Relaxed crystal structures

NaAlF4 (P4/mbm), relaxed in r2SCAN:
{"group": "P4/mbm", "cell": {"a": 4.913, "c": 6.058}, "sites": [["Na", "2c", 0, 0.5, 0.5], ["Al", "2a", 0, 0, 0], ["F", "4g", 0.3148, 0.8148, 0], ["F", "4e", 0, 0, 0.2937]]}

RbAlF4 (P-62m), relaxed in r2SCAN:
{"group": "P-62m", "cell": {"a": 9.081, "c": 3.671}, "sites": [["Rb", "3g", 0.5707, 0, 0.5], ["Al", "3f", 0.2264, 0, 0], ["F", "3f", 0.8382, 0, 0], ["F", "3g", 0.2167, 0, 0.5], ["F", "6j", 0.4385, 0.1637, 0]]}
